Relaxed structures from a DFT study of a free-standing (101) film of 12 cation layers cut from non-polar orthorhombic (Pbcn) ZrO2; indexed on a 5.0 × 5.6 × 5.2 Å cell, bare

They can include metastable forms, forms that only their symmetry keeps from distorting, and reference structures, such as a clean host or a free molecule. Many lattices were held, and may come from another functional. Learned potentials proposed many of the starting structures, and made any amorphous part.

A film (48 O and 24 Zr atoms), relaxed in r2SCAN+rVV10:
72
Lattice="5.615 0 0 0 7.2216 0 0 0 33.9" pbc="T T F"
O 0.132 3.472 7.028
O 3.24 3.472 6.98
O 0.132 7.083 7.028
O 3.24 7.083 6.98
Zr 4.372 1.667 7.419
Zr 4.372 5.278 7.419
Zr 1.638 3.472 8.383
Zr 1.638 7.082 8.383
O 2.775 1.666 8.69
O 2.775 5.277 8.69
O 0.154 1.667 8.889
O 0.154 5.278 8.889
O 1.402 3.471 10.528
O 1.402 7.082 10.528
O 4.405 3.474 10.711
O 4.405 7.085 10.711
Zr 5.441 1.67 10.969
Zr 5.441 5.28 10.969
Zr 2.765 3.473 12.075
Zr 2.765 7.084 12.075
O 3.805 1.668 12.331
O 3.805 5.279 12.331
O 1.196 1.667 12.488
O 1.196 5.278 12.488
O 2.417 3.472 14.167
O 2.417 7.083 14.167
O 5.412 3.472 14.326
O 5.412 7.083 14.326
Zr 0.832 1.667 14.566
Zr 0.832 5.278 14.566
Zr 3.779 3.471 15.713
Zr 3.779 7.082 15.713
O 4.815 1.666 15.951
O 4.815 5.277 15.951
O 2.194 1.667 16.108
O 2.194 5.277 16.108
O 3.417 3.471 17.792
O 3.417 7.082 17.792
O 0.796 3.471 17.949
O 0.796 7.082 17.949
Zr 1.832 1.666 18.187
Zr 1.832 5.277 18.187
Zr 4.778 3.47 19.334
Zr 4.778 7.081 19.334
O 0.198 1.665 19.574
O 0.198 5.276 19.574
O 3.193 1.666 19.733
O 3.193 5.277 19.733
O 4.415 3.471 21.412
O 4.414 7.082 21.412
O 1.805 3.471 21.569
O 1.805 7.082 21.569
Zr 2.846 1.667 21.824
Zr 2.846 5.277 21.824
Zr 0.17 3.47 22.931
Zr 0.17 7.08 22.931
O 1.206 1.665 23.189
O 1.206 5.276 23.189
O 4.209 1.667 23.372
O 4.209 5.278 23.372
O 5.457 3.471 25.011
O 5.457 7.082 25.011
O 2.837 3.472 25.21
O 2.837 7.083 25.21
Zr 3.974 1.667 25.517
Zr 3.974 5.277 25.517
Zr 1.24 3.471 26.481
Zr 1.241 7.082 26.481
O 2.372 1.666 26.92
O 5.481 1.668 26.872
O 2.372 5.278 26.92
O 5.481 5.278 26.872
